Relaxed structures from a DFT study of interstitial H near the interface of amorphous SiO2 on amorphous InGaZnO4

They can include metastable forms and reference structures, such as a clean host or a free molecule. Learned potentials proposed many of the starting structures, and made any amorphous part.

A periodic cell (Ga20HIn20O150Si35Zn20, charge -1), relaxed in r2SCAN:
246
Lattice="11 0 0 0 11 0 0 0 26.3236" pbc="T T T"
O 6.85 4.626 0.039
Si 9.379 10.144 0.021
O 9.814 0.627 0.325
O 6.74 1.954 0.425
O 1.581 7.518 0.523
Zn 8.853 2.183 0.605
O 4.633 3.803 0.595
Ga 6.323 0.187 0.683
Zn 0.372 5.928 0.687
O 2.163 2.564 0.758
O 2.204 10.5 0.837
In 5.395 5.893 0.954
O 10.172 9.088 1.014
O 9.477 6.256 1.109
O 6.613 7.595 1.139
Ga 0.933 8.79 1.891
Zn 3.002 3.937 1.994
In 8.594 7.927 1.956
In 1.941 1.053 2.23
O 9.076 3.281 2.177
O 1.044 4.802 2.223
H 8.37 9.98 2.248
O 5.944 10.835 2.422
O 4.316 5.45 2.704
Zn 4.607 9.406 2.738
O 2.716 8.498 2.832
Ga 10.703 3.651 2.901
O 10.995 7.594 3.148
O 0.753 10.325 3.126
O 6.029 2.874 3.175
O 0.492 2.074 3.376
O 3.502 10.964 3.417
Zn 7.889 2.541 3.478
O 3.177 2.584 3.455
Zn 7.531 10.314 3.651
Ga 5.545 4.521 3.814
Zn 3.636 7.025 3.771
Zn 0.778 5.974 3.918
In 5.089 1.209 3.996
O 6.996 5.615 4.046
O 8.087 8.383 3.953
Ga 2.226 9.854 4.17
O 8.588 0.907 4.251
O 5.092 8.233 4.29
O 10.354 4.559 4.542
In 10.652 0.619 4.656
O 2.413 6.131 4.949
In 9.932 8.137 4.894
Zn 6.766 7.355 4.985
Ga 2.587 2.2 5.172
O 6.275 10.871 5.19
O 1.742 0.579 5.429
O 4.755 4.553 5.478
In 8.394 4.923 5.477
O 7.29 3.131 5.62
O 2.596 9.011 5.72
O 10.555 9.852 5.792
O 4.286 1.857 5.922
Zn 5.12 9.37 5.934
O 8.644 6.89 6.096
O 0.213 6.987 6.16
In 7.921 1.182 6.326
O 10.128 1.848 6.332
O 1.891 3.534 6.305
Zn 10.89 3.635 6.316
Ga 3.151 4.968 6.286
Ga 1.911 7.516 6.539
Ga 5.651 3.475 6.747
O 6.221 7.913 6.951
In 2.002 10.478 7.255
O 9.5 4.691 7.372
O 3.025 6.36 7.461
O 4.283 10.121 7.539
O 8.136 10.49 7.536
O 6.162 1.788 7.619
Ga 9.993 6.61 7.555
Ga 4.532 0.941 7.672
O 6.621 4.878 7.679
Zn 10.027 9.855 7.666
O 4.039 3.875 7.93
Ga 7.547 8.774 7.896
O 2.78 1.23 8.243
O 1.623 8.607 8.216
Zn 10.394 1.655 8.333
Zn 5.671 6.557 8.362
O 9.257 8.149 8.389
O 8.516 2.162 8.479
Ga 2.43 3.01 8.462
O 0.344 10.986 8.482
Ga 7.995 3.97 8.609
O 0.605 3.215 8.793
O 0.358 6.149 8.822
Ga 6.883 1.386 9.396
In 2.295 6.925 9.415
O 4.372 7.575 9.492
O 6.838 8.994 9.604
O 5.076 0.652 9.688
Ga 10.781 4.639 9.655
In 4.773 9.56 9.705
O 6.652 3.229 9.926
Zn 4.878 4.063 9.852
O 8.948 4.848 9.961
Zn 0.949 9.602 9.964
O 3.172 3.003 10.267
O 6.265 6.013 10.445
O 3.468 5.529 10.597
O 2.87 10.069 10.732
O 10.332 10.257 10.844
O 7.705 0.622 10.876
In 3.171 1.078 10.94
In 8.396 9.52 10.857
O 1.399 7.97 11.105
Ga 7.923 5.796 11.227
O 0.54 4.931 11.329
Ga 4.774 6.685 11.322
O 9.775 2.476 11.402
Zn 2.366 4.223 11.529
O 8.964 7.252 11.656
Ga 10.577 0.846 11.772
In 7.741 2.63 11.782
O 1.28 1.539 11.925
O 4.76 8.441 12.047
O 5.716 2.476 12.347
In 0.149 6.862 12.34
Zn 10.565 3.797 12.596
O 7.62 4.601 12.602
In 2.7 8.897 12.714
O 7.575 9.409 12.784
O 3.611 1.069 13.035
O 4.573 5.672 13.087
O 9.936 0.024 13.372
O 2.189 6.826 13.396
Si 5.114 1.492 13.522
O 2.453 4.127 13.461
Zn 8.515 7.855 13.545
Ga 5.763 9.155 13.506
O 5.938 0.086 13.616
Zn 7.916 0.175 13.566
O 10.229 5.462 13.634
O 10.408 8.354 13.676
O 1.372 10.128 13.756
In 1.893 1.977 13.941
In 5.963 4.172 13.897
Si 3.115 5.581 13.894
O 8.212 2.052 13.973
O 10.855 2.65 14.127
Si 10.831 9.854 14.117
O 6.652 7.729 14.41
O 4.081 9.187 14.496
O 5.115 2.476 14.781
Si 9.454 2.502 14.94
Si 9.749 5.402 15.175
O 8.656 6.604 15.413
O 9.065 3.979 15.505
O 6.349 5.267 15.535
O 3.411 5.617 15.488
Si 7.002 6.694 15.624
O 10.343 9.991 15.675
O 2.16 2.011 15.912
O 0.033 5.611 16.12
Si 4.056 9.681 16.055
O 9.709 1.513 16.189
O 5.364 10.613 16.236
O 2.737 10.498 16.485
O 7.882 10.732 16.475
Si 9.485 10.973 16.625
Si 3.588 5.097 17.014
Si 2.481 0.999 17.091
O 4.408 3.73 17.07
O 6.659 7.365 17.052
O 4.243 8.461 17.085
Si 6.496 0.179 17.217
O 6.318 1.78 17.392
O 2.091 4.912 17.634
Si 0.572 5.464 17.622
Si 4.963 2.509 17.94
Si 5.262 7.486 17.87
O 3.786 1.399 17.988
O 4.436 6.108 17.964
O 1.248 0.969 18.134
O 0.546 6.963 18.246
O 9.933 10.735 18.151
O 10.588 4.512 18.494
O 6.416 10.521 18.692
Si 10.929 0.703 18.991
O 10.069 2.043 19.276
O 5.728 8.067 19.32
O 5.338 3.058 19.427
O 2.575 8.078 19.565
Si 1.127 7.357 19.686
Si 10.339 3.547 19.769
Si 5.831 9.605 19.876
O 4.297 9.945 20.292
O 0.347 0.022 20.381
O 3.118 4.011 20.441
O 0.137 8.386 20.443
O 1.308 6.008 20.549
O 0.655 3.489 20.696
Si 4.701 3.84 20.674
O 9.111 4.074 20.701
Si 3.305 8.794 20.831
O 5.276 5.349 20.85
Si 1.764 4.567 21.097
O 6.689 9.83 21.213
Si 0.598 9.712 21.27
O 4.027 7.632 21.706
O 2.154 9.531 21.69
O 4.96 3.022 22.041
Si 5.014 6.4 22.055
Si 8.814 3.99 22.294
O 6.462 6.984 22.402
O 7.541 3.04 22.562
O 10.781 9.862 22.623
O 1.915 4.732 22.689
O 8.869 8.071 22.804
Si 6.718 10.389 22.755
O 6.044 0.856 22.906
O 8.518 5.454 22.948
Si 6.102 2.456 23.032
O 10.153 3.502 23.055
O 8.299 10.636 23.054
Si 7.838 6.905 23.205
O 4.372 5.568 23.315
Si 9.409 9.51 23.35
O 6.05 9.346 23.759
Si 2.912 5.109 23.893
O 5.773 2.938 24.548
Si 10.531 3.562 24.638
O 2.352 6.428 24.661
O 2.955 3.77 24.817
O 7.567 6.955 24.813
O 0.704 2.478 24.884
O 9.741 9.472 24.912
O 2.943 0.996 25.11
O 2.813 9.148 25.067
O 10.852 5.057 25.243
O 9.095 3.294 25.379
Si 2.223 2.444 25.461
In 6.17 8.518 25.599
Si 2.744 7.628 25.685
In 8.683 5.392 25.785
Si 3.178 10.544 25.866
Si 5.944 3.269 26.129
O 4.299 7.319 26.146
O 4.802 10.385 26.231
O 7.66 10.061 26.304

A periodic cell (Ga20HIn20O150Si35Zn20, charge +1), relaxed in r2SCAN:
246
Lattice="11 0 0 0 11 0 0 0 26.3236" pbc="T T T"
O 6.888 4.532 0.005
O 4.74 10.297 0.032
O 7.601 9.96 0.167
Si 9.282 10.127 0.165
O 6.688 1.892 0.399
O 4.626 3.781 0.548
Zn 0.454 5.784 0.55
O 1.545 7.488 0.521
Zn 8.773 2.258 0.589
Ga 6.258 0.152 0.722
O 9.607 0.577 0.742
O 2.172 2.51 0.723
O 2.113 10.434 0.84
In 5.391 5.804 0.904
O 9.548 6.055 0.927
O 6.581 7.499 1.151
O 9.987 9.042 1.173
In 8.586 7.555 1.835
Ga 0.935 8.727 1.897
Zn 3.018 3.886 1.971
In 1.996 1.023 2.215
O 9.088 3.335 2.161
O 1.103 4.761 2.164
H 9.236 0.68 2.434
O 6.051 10.735 2.483
O 4.319 5.412 2.684
Zn 4.66 9.349 2.738
Ga 10.744 3.633 2.844
O 2.775 8.458 2.837
O 6.02 2.867 3.101
O 10.996 7.51 3.095
O 0.771 10.219 3.186
O 0.521 2.038 3.313
O 8.861 0.759 3.354
O 3.188 2.524 3.44
O 3.578 10.929 3.407
Zn 7.891 2.595 3.464
O 8.123 8.493 3.611
Zn 3.662 6.96 3.744
Zn 7.553 10.296 3.733
Ga 5.581 4.511 3.78
O 7.024 5.642 3.918
Zn 0.832 5.935 3.862
In 5.146 1.218 4.024
Ga 2.308 9.823 4.164
O 5.129 8.207 4.364
O 10.422 4.569 4.477
In 10.693 0.613 4.609
In 9.922 8.227 4.744
Zn 6.862 7.409 4.879
O 2.409 6.13 4.958
O 6.671 0.229 5.146
Ga 2.594 2.145 5.164
O 1.721 0.504 5.43
O 7.429 3.13 5.433
O 4.776 4.516 5.445
In 8.446 4.954 5.369
O 2.636 8.976 5.738
O 9.855 10.041 5.682
O 8.602 6.966 5.842
O 4.262 1.75 5.912
O 0.156 7.189 6.114
Zn 4.782 8.932 6.143
O 10.063 1.892 6.169
O 1.897 3.51 6.243
Zn 10.912 3.686 6.273
Ga 3.161 4.953 6.283
In 7.975 1.282 6.434
Ga 1.872 7.506 6.569
Ga 5.636 3.535 6.788
O 6.239 7.904 7.038
O 9.523 4.796 7.264
In 2.085 10.498 7.319
O 3.01 6.369 7.448
Ga 9.964 6.684 7.481
O 6.177 1.902 7.575
O 6.67 4.889 7.635
Zn 9.906 9.947 7.646
O 4.291 10.11 7.555
Ga 4.606 0.925 7.703
O 4.034 3.921 7.9
O 7.92 10.7 7.915
Ga 7.446 8.885 8.024
O 9.187 8.216 8.237
O 1.63 8.638 8.225
O 0.306 0.021 8.334
O 2.832 1.25 8.276
Zn 10.472 1.731 8.292
O 8.607 2.232 8.415
Ga 2.478 3.034 8.486
Zn 5.734 6.545 8.46
Ga 7.984 3.989 8.631
O 0.638 3.29 8.732
O 0.351 6.226 8.746
Ga 7.033 1.245 9.319
In 2.311 6.937 9.43
O 4.377 7.586 9.504
O 5.183 0.613 9.615
Ga 10.792 4.722 9.609
O 6.854 8.891 9.774
O 6.72 3.156 9.89
O 8.954 4.944 9.891
In 4.813 9.55 9.87
Zn 4.958 4.004 9.982
Zn 0.94 9.584 9.968
O 3.219 3.017 10.275
O 6.226 5.927 10.451
O 3.444 5.535 10.605
O 2.871 10.096 10.733
O 10.349 10.309 10.773
O 7.757 0.599 10.893
In 3.129 1.098 10.961
In 8.426 9.525 10.993
O 1.408 7.984 11.107
Ga 7.922 5.802 11.231
O 0.529 4.963 11.291
O 9.751 2.51 11.358
Ga 4.753 6.671 11.352
Zn 2.347 4.229 11.538
O 8.937 7.276 11.671
Ga 10.558 0.887 11.755
In 7.714 2.579 11.79
O 1.259 1.599 11.905
O 4.765 8.461 12.044
O 5.67 2.495 12.306
In 0.17 6.876 12.362
Zn 10.524 3.824 12.565
O 7.63 4.581 12.576
In 2.696 8.915 12.757
O 7.601 9.425 12.913
O 3.577 1.089 13.038
O 4.575 5.671 13.083
O 9.917 0.036 13.33
O 2.2 6.84 13.393
Si 5.088 1.51 13.501
O 2.439 4.142 13.464
Ga 5.759 9.16 13.545
O 5.91 0.104 13.58
O 10.231 5.482 13.626
Zn 8.523 7.835 13.603
Zn 7.895 0.181 13.739
O 10.423 8.384 13.656
O 1.365 10.183 13.737
In 5.984 4.176 13.907
Si 3.118 5.588 13.902
In 1.864 1.995 13.963
O 8.195 2.076 13.993
O 10.831 2.669 14.092
Si 10.825 9.891 14.1
O 6.586 7.68 14.396
O 4.067 9.198 14.505
O 5.114 2.488 14.76
Si 9.451 2.534 14.944
Si 9.754 5.435 15.173
O 8.639 6.631 15.379
O 9.077 4.012 15.507
O 3.423 5.634 15.486
O 6.371 5.237 15.559
Si 6.978 6.686 15.627
O 10.334 10.028 15.654
O 2.106 2.004 15.938
O 0.026 5.682 16.118
Si 4.045 9.684 16.075
O 9.721 1.544 16.186
O 5.37 10.597 16.237
O 7.88 10.771 16.433
O 2.729 10.505 16.498
Si 9.488 0.006 16.623
Si 3.58 5.106 17.016
O 6.649 7.37 17.049
Si 2.457 0.999 17.119
O 4.38 3.727 17.053
O 4.23 8.457 17.094
Si 6.496 0.183 17.218
O 6.301 1.78 17.387
O 2.077 4.945 17.623
Si 0.564 5.513 17.622
Si 4.95 2.518 17.931
Si 5.256 7.486 17.878
O 3.775 1.406 17.994
O 4.44 6.102 17.971
O 1.244 0.95 18.187
O 9.912 10.762 18.152
O 0.549 7.002 18.267
O 10.571 4.55 18.473
O 6.449 10.515 18.693
Si 10.9 0.72 19.021
O 10.048 2.076 19.272
O 5.73 8.066 19.325
O 5.342 3.091 19.406
O 2.585 8.099 19.597
Si 10.327 3.584 19.746
Si 1.131 7.388 19.711
Si 5.854 9.601 19.879
O 4.327 9.964 20.306
O 0.264 0.044 20.434
O 3.114 4.043 20.401
O 0.144 8.41 20.486
Si 4.692 3.866 20.647
O 1.303 6.037 20.57
O 0.647 3.514 20.666
O 9.108 4.144 20.689
O 5.268 5.372 20.862
Si 3.317 8.83 20.851
Si 1.762 4.583 21.071
O 6.713 9.784 21.232
Si 0.595 9.74 21.31
O 4.047 7.673 21.744
O 2.165 9.589 21.694
O 4.933 3.032 22.014
Si 5.016 6.42 22.066
Si 8.814 3.995 22.27
O 6.486 6.976 22.421
O 7.516 3.08 22.531
O 1.924 4.709 22.671
O 10.818 9.851 22.703
O 6.055 0.854 22.842
Si 6.735 10.387 22.752
Si 6.087 2.452 22.975
O 10.15 3.428 22.987
O 8.553 5.44 23.049
O 8.904 8.085 22.966
O 8.312 10.649 23.075
O 4.369 5.583 23.333
Si 7.843 6.914 23.251
Si 9.437 9.56 23.435
O 6.078 9.389 23.822
Si 2.916 5.061 23.878
O 5.756 2.896 24.507
Si 10.564 3.419 24.555
O 2.332 6.338 24.717
O 0.722 2.328 24.829
O 2.952 3.696 24.775
O 7.526 6.921 24.856
O 9.752 9.667 25.016
O 2.972 0.916 25.128
O 2.8 9.088 25.075
O 10.894 4.903 25.165
O 9.116 3.141 25.282
Si 2.239 2.37 25.424
In 8.695 5.255 25.583
In 6.129 8.465 25.614
Si 2.731 7.57 25.692
Si 3.137 10.472 25.892
Si 5.927 3.217 26.078
O 4.285 7.275 26.162

A periodic cell (Ga20HIn20O150Si35Zn20, charge -1), relaxed in r2SCAN:
246
Lattice="11 0 0 0 11 0 0 0 26.3236" pbc="T T T"
Si 9.421 10.046 0.071
O 5.641 1.735 0.213
O 7.723 10.097 0.173
O 10.112 0.45 0.28
O 4.392 4.099 0.342
O 6.829 4.307 0.296
O 4.538 10.002 0.304
Zn 0.413 5.739 0.582
O 1.548 7.371 0.565
Zn 9.286 2.05 0.666
O 2.139 2.415 0.669
O 1.916 10.272 0.824
Ga 6.698 0.489 0.945
In 5.46 5.861 0.957
O 9.522 6.005 1.035
O 6.663 7.554 1.192
O 10.027 9.014 1.188
H 7.899 1.409 1.518
Zn 3.048 3.898 1.88
In 8.661 7.581 1.939
Ga 0.95 8.741 1.87
O 9.293 3.307 2.121
In 1.894 0.963 2.156
O 1.18 4.765 2.197
Zn 4.553 9.468 2.367
O 6.082 10.795 2.514
O 4.417 5.44 2.723
O 2.73 8.463 2.82
Ga 10.859 3.663 2.94
O 10.988 7.495 3.091
Zn 7.978 2.417 3.205
O 6.124 2.877 3.166
O 0.737 10.254 3.191
O 3.505 10.966 3.257
O 0.574 2.045 3.395
O 3.236 2.588 3.375
Zn 3.787 7.059 3.735
O 8.225 8.586 3.709
Ga 5.661 4.536 3.803
In 5.067 1.233 3.936
O 7.116 5.678 3.908
Zn 0.916 5.987 3.881
Zn 7.408 10.303 3.885
Ga 2.303 9.841 4.125
O 8.614 0.861 4.209
O 5.208 8.328 4.19
O 10.473 4.585 4.54
In 10.694 0.627 4.688
In 10.028 8.219 4.803
O 2.511 6.21 4.934
Zn 6.867 7.446 4.859
Ga 2.588 2.251 5.084
O 6.213 10.979 5.295
O 1.807 0.597 5.39
In 8.492 4.963 5.358
O 4.849 4.641 5.462
O 7.321 3.244 5.662
O 2.703 9.046 5.702
O 4.286 1.92 5.849
O 10.631 9.868 5.817
O 8.666 6.984 5.881
Zn 5.065 9.359 5.898
O 0.258 7.041 6.118
O 1.932 3.594 6.227
In 7.931 1.292 6.309
O 10.138 1.911 6.305
Ga 3.218 5.012 6.262
Zn 10.94 3.693 6.367
Ga 1.965 7.555 6.506
Ga 5.711 3.58 6.755
O 6.248 7.972 6.901
In 2.021 10.525 7.228
O 9.491 4.806 7.314
O 3.051 6.398 7.454
Ga 10.028 6.676 7.492
O 4.305 10.179 7.53
O 8.194 10.559 7.46
Ga 4.54 1.003 7.55
O 6.154 1.87 7.619
O 6.614 4.973 7.736
Zn 10.059 9.886 7.673
Ga 7.546 8.873 7.836
O 4.049 3.928 7.89
O 2.807 1.284 8.189
O 1.645 8.662 8.185
Zn 10.382 1.696 8.324
O 9.238 8.174 8.298
Ga 2.449 3.054 8.428
Zn 5.705 6.661 8.365
O 0.365 0.048 8.467
O 8.518 2.245 8.459
Ga 8.008 4.054 8.597
O 0.607 3.299 8.697
O 0.373 6.218 8.797
Ga 6.85 1.471 9.401
In 2.319 6.982 9.396
O 4.389 7.65 9.491
Ga 10.811 4.707 9.637
O 6.856 9.091 9.552
O 5.076 0.721 9.706
In 4.778 9.641 9.671
Zn 4.884 4.138 9.811
O 6.658 3.307 9.932
O 8.979 4.897 9.951
Zn 0.984 9.662 9.959
O 3.167 3.058 10.234
O 6.305 6.119 10.452
O 3.509 5.582 10.578
O 2.879 10.129 10.729
In 8.395 9.594 10.836
O 10.344 10.307 10.814
O 7.721 0.693 10.85
In 3.212 1.139 10.941
O 1.422 8.015 11.093
Ga 7.952 5.85 11.222
O 0.574 4.971 11.309
Ga 4.799 6.748 11.324
O 9.81 2.519 11.391
Zn 2.408 4.279 11.525
O 8.999 7.303 11.644
Ga 10.607 0.887 11.762
In 7.773 2.689 11.774
O 1.31 1.579 11.928
O 4.766 8.491 12.069
In 0.167 6.902 12.328
O 5.752 2.501 12.353
Zn 10.617 3.824 12.593
O 7.636 4.653 12.593
In 2.715 8.943 12.718
O 7.574 9.454 12.754
O 3.639 1.109 13.04
O 4.588 5.714 13.083
O 9.951 0.055 13.349
O 2.203 6.865 13.389
Zn 7.931 0.218 13.533
Si 5.141 1.531 13.534
O 2.471 4.165 13.459
Zn 8.532 7.911 13.526
Ga 5.773 9.198 13.529
O 10.249 5.491 13.618
O 5.958 0.123 13.661
O 10.427 8.39 13.667
O 1.385 10.17 13.767
In 5.983 4.219 13.892
Si 3.132 5.623 13.895
In 1.915 1.998 13.955
O 8.235 2.086 13.956
O 10.875 2.67 14.131
Si 10.839 9.892 14.112
O 6.702 7.798 14.432
O 4.097 9.216 14.527
O 5.13 2.528 14.782
Si 9.469 2.523 14.939
Si 9.772 5.426 15.161
O 8.688 6.631 15.42
O 9.081 4.005 15.492
O 6.365 5.324 15.525
O 3.43 5.665 15.488
Si 7.037 6.742 15.637
O 10.318 10.017 15.658
O 2.116 1.993 15.938
O 0.068 5.615 16.096
Si 4.068 9.689 16.094
O 9.692 1.525 16.189
O 5.375 10.614 16.301
O 2.744 10.498 16.525
O 7.883 10.73 16.576
Si 9.485 10.986 16.645
O 4.414 3.747 17.033
Si 3.616 5.129 17.009
Si 2.476 1 17.125
O 6.687 7.4 17.072
O 4.251 8.459 17.116
Si 6.493 0.186 17.297
O 6.324 1.793 17.418
O 2.122 4.948 17.633
Si 0.587 5.452 17.604
Si 4.964 2.54 17.925
Si 5.291 7.502 17.898
O 3.791 1.428 17.988
O 4.484 6.109 17.975
O 9.983 10.714 18.149
O 1.281 0.962 18.214
O 0.505 6.934 18.261
O 10.62 4.453 18.44
O 6.373 10.566 18.794
Si 10.938 0.679 19.034
O 10.052 2.012 19.283
O 5.32 3.119 19.399
O 5.743 8.084 19.354
O 2.527 8.016 19.608
Si 10.354 3.522 19.736
Si 1.064 7.323 19.711
Si 5.787 9.611 19.955
O 4.232 9.895 20.336
O 0.07 8.368 20.439
O 0.298 10.996 20.443
O 3.117 4.1 20.467
O 1.201 5.983 20.596
O 0.675 3.436 20.656
Si 4.694 3.855 20.674
O 9.142 4.104 20.655
O 5.324 5.333 20.91
Si 3.248 8.735 20.877
Si 1.724 4.553 21.116
Si 0.531 9.664 21.31
O 6.588 9.831 21.336
O 3.982 7.576 21.747
O 2.086 9.463 21.732
O 4.923 2.942 21.985
Si 4.964 6.346 22.124
Si 8.784 3.929 22.227
O 7.521 2.946 22.384
O 6.369 6.952 22.584
O 1.819 4.671 22.717
O 10.697 9.756 22.662
O 8.785 7.949 22.918
Si 6.662 10.379 22.885
Si 6.095 2.472 22.995
O 10.096 3.376 22.996
O 8.437 5.338 22.965
O 6.035 0.866 23.055
O 8.256 10.538 23.18
O 4.279 5.45 23.309
Si 7.767 6.774 23.34
Si 9.351 9.383 23.429
Si 2.878 4.876 23.913
O 5.981 9.373 23.926
O 5.869 3.202 24.426
Si 10.492 3.348 24.569
O 2.955 3.404 24.62
O 0.658 2.25 24.795
O 2.349 6.084 24.87
O 7.52 6.74 24.947
O 9.705 9.289 24.992
O 2.858 0.683 25.146
O 2.704 8.902 25.062
O 10.796 4.815 25.226
O 9.068 3.01 25.336
Si 2.179 2.17 25.38
Si 2.733 7.407 25.743
In 8.592 5.078 25.807
In 6.086 8.616 25.786
Si 5.662 3.256 26.045
Si 3.037 10.251 25.951
O 4.304 7.226 26.181

A periodic cell (Ga20HIn20O150Si35Zn20, net moment 1 μB), relaxed in r2SCAN:
246
Lattice="11 0 0 0 11 0 0 0 26.3236" pbc="T T T"
O 7.57 9.964 0.08
Si 9.251 10.059 0.093
O 6.715 1.908 0.409
O 9.703 0.519 0.463
O 4.623 3.739 0.549
O 1.469 7.522 0.496
Zn 8.837 2.151 0.632
Zn 0.453 5.741 0.554
Ga 6.272 0.171 0.721
O 2.148 2.51 0.704
O 2.138 10.415 0.784
In 5.358 5.797 0.902
O 9.537 5.994 0.926
O 9.89 9.009 1.194
O 6.559 7.572 1.27
Ga 0.704 8.705 1.896
Zn 2.993 3.868 1.978
In 8.672 7.432 2.01
In 1.957 0.987 2.173
O 9.05 3.236 2.204
O 1.064 4.739 2.186
H 3.13 8.826 2.177
O 6.249 10.727 2.487
O 4.327 5.37 2.678
Zn 5.911 8.796 2.692
O 2.587 8.328 2.809
Ga 10.718 3.577 2.857
O 10.83 7.426 3.09
O 0.746 10.181 3.143
O 6.008 2.766 3.186
O 3.534 10.857 3.191
O 0.457 1.96 3.264
O 3.156 2.52 3.424
Zn 7.87 2.48 3.5
O 8.062 8.524 3.705
Ga 5.595 4.456 3.774
Zn 3.722 6.938 3.766
O 7.067 5.587 3.914
Zn 0.784 5.89 3.931
In 5.045 1.062 3.954
Zn 7.561 10.358 4.034
Ga 2.315 9.892 4.143
O 8.633 0.888 4.335
O 5.192 8.069 4.302
O 10.425 4.474 4.515
In 10.718 0.623 4.691
In 9.934 8.198 4.84
O 2.429 6.134 4.915
Zn 6.83 7.257 5.086
Ga 2.644 2.215 5.172
O 6.134 10.791 5.276
O 1.836 0.544 5.368
O 4.812 4.595 5.444
In 8.482 4.89 5.368
O 7.327 3.143 5.6
O 2.734 8.981 5.655
O 10.648 9.838 5.784
O 4.342 1.875 5.889
O 8.633 6.915 5.889
Zn 5.016 9.273 5.974
O 0.216 6.992 6.082
O 1.932 3.555 6.271
Ga 3.202 4.989 6.279
O 10.217 1.853 6.369
Zn 10.945 3.655 6.393
In 8.038 1.305 6.458
Ga 1.921 7.529 6.492
Ga 5.674 3.499 6.731
O 6.235 7.92 6.982
O 9.495 4.755 7.305
In 2.038 10.479 7.251
O 3.051 6.398 7.428
O 8.228 10.478 7.422
Ga 10.035 6.613 7.511
Ga 4.551 0.952 7.637
O 6.183 1.813 7.636
O 4.263 10.132 7.588
O 6.628 4.904 7.671
Zn 10.091 9.814 7.666
O 4.053 3.907 7.899
Ga 7.547 8.837 7.902
O 1.594 8.609 8.134
O 2.786 1.275 8.158
O 9.245 8.114 8.29
Zn 10.429 1.658 8.411
Ga 2.445 3.039 8.445
Zn 5.697 6.587 8.408
O 8.544 2.221 8.487
O 0.373 10.984 8.49
Ga 7.995 4.03 8.617
O 0.605 3.265 8.749
O 0.395 6.155 8.774
Ga 6.819 1.468 9.448
In 2.309 6.969 9.389
O 4.369 7.632 9.501
O 6.865 9.114 9.603
O 5.04 0.715 9.703
Ga 10.803 4.682 9.666
Zn 4.866 4.111 9.84
In 4.776 9.613 9.754
O 6.653 3.304 9.94
O 8.968 4.918 9.938
Zn 0.95 9.666 10.001
O 3.157 3.039 10.245
O 6.291 6.107 10.438
O 3.495 5.561 10.578
O 2.855 10.126 10.749
O 7.687 0.703 10.88
In 8.381 9.629 10.918
O 10.325 10.345 10.859
In 3.169 1.133 10.982
O 1.396 8.012 11.077
Ga 7.941 5.855 11.225
O 0.554 4.985 11.33
Ga 4.781 6.737 11.327
O 9.786 2.535 11.415
Zn 2.381 4.271 11.526
O 8.972 7.316 11.665
Ga 10.587 0.911 11.827
In 7.755 2.675 11.825
O 1.287 1.613 11.962
O 4.77 8.509 12.043
In 0.146 6.924 12.343
O 5.718 2.518 12.357
Zn 10.589 3.852 12.613
O 7.617 4.66 12.595
In 2.7 8.946 12.726
O 7.583 9.478 12.838
O 3.611 1.117 13.066
O 4.571 5.731 13.083
O 9.931 0.074 13.408
O 2.189 6.878 13.388
Si 5.116 1.545 13.543
O 2.458 4.178 13.46
Ga 5.758 9.208 13.529
O 10.235 5.517 13.639
Zn 8.516 7.9 13.56
O 5.937 0.141 13.657
Zn 7.915 0.217 13.707
O 10.412 8.406 13.695
O 1.372 10.18 13.76
In 5.959 4.231 13.897
Si 3.115 5.635 13.896
In 1.905 2.04 13.988
O 8.218 2.113 14.004
O 10.86 2.702 14.144
Si 10.836 9.904 14.143
O 6.633 7.762 14.404
O 4.071 9.229 14.506
O 5.104 2.542 14.79
Si 9.464 2.564 14.969
Si 9.753 5.468 15.181
O 8.647 6.662 15.405
O 9.081 4.043 15.527
O 6.352 5.305 15.544
O 3.411 5.657 15.488
Si 6.992 6.739 15.625
O 10.361 10.045 15.706
O 2.099 2.033 15.97
O 0.031 5.699 16.126
Si 4.04 9.708 16.072
O 9.713 1.568 16.214
O 5.362 10.618 16.262
O 2.726 10.529 16.507
O 7.885 10.781 16.457
Si 9.49 0.026 16.647
Si 3.579 5.127 17.014
O 6.644 7.412 17.05
Si 2.454 1.017 17.138
O 4.385 3.751 17.07
O 4.214 8.475 17.09
Si 6.498 0.201 17.227
O 6.305 1.799 17.391
O 2.079 4.954 17.63
Si 0.569 5.53 17.627
Si 4.952 2.534 17.936
Si 5.247 7.512 17.871
O 3.776 1.424 18.007
O 4.435 6.126 17.968
O 1.248 0.959 18.218
O 9.903 10.79 18.182
O 0.571 7.026 18.26
O 10.569 4.585 18.493
O 6.445 10.539 18.705
Si 10.897 0.742 19.047
O 10.052 2.104 19.292
O 5.715 8.087 19.323
O 5.345 3.091 19.417
O 2.6 8.146 19.591
Si 1.158 7.412 19.699
Si 10.313 3.617 19.763
Si 5.864 9.615 19.887
O 3.091 3.986 20.413
O 4.349 9.984 20.352
O 0.248 0.061 20.463
O 1.359 6.055 20.545
O 0.159 8.419 20.476
O 0.622 3.554 20.696
Si 4.673 3.845 20.659
O 9.09 4.169 20.707
O 5.21 5.364 20.86
Si 3.322 8.853 20.867
Si 1.766 4.597 21.076
O 6.758 9.788 21.214
Si 0.589 9.744 21.319
O 4.025 7.673 21.749
O 2.161 9.61 21.702
O 4.927 3.014 22.024
Si 4.987 6.414 22.067
Si 8.794 3.979 22.287
O 6.469 6.943 22.393
O 7.508 3.045 22.51
O 1.921 4.749 22.671
O 10.799 9.809 22.706
Si 6.737 10.359 22.749
O 6.064 0.83 22.839
O 8.878 8.02 22.885
Si 6.083 2.427 22.98
O 10.124 3.412 23.002
O 8.499 5.401 23.101
O 8.308 10.587 23.129
O 4.364 5.588 23.348
Si 7.801 6.891 23.258
Si 9.421 9.464 23.426
O 6.032 9.336 23.755
Si 2.907 5.072 23.892
O 5.769 2.877 24.508
Si 10.556 3.408 24.569
O 2.338 6.345 24.738
O 0.729 2.325 24.795
O 2.95 3.701 24.767
O 7.485 6.943 24.864
O 2.827 9.089 25.039
O 9.719 9.412 25.006
O 2.983 0.931 25.089
O 10.904 4.901 25.144
O 9.129 3.136 25.335
Si 2.237 2.369 25.411
In 8.683 5.242 25.574
In 6.095 8.503 25.599
Si 2.695 7.597 25.705
Si 3.162 10.485 25.856
Si 5.934 3.21 26.082
O 4.247 7.316 26.231
O 6.853 4.567 26.302
O 4.779 10.334 26.282
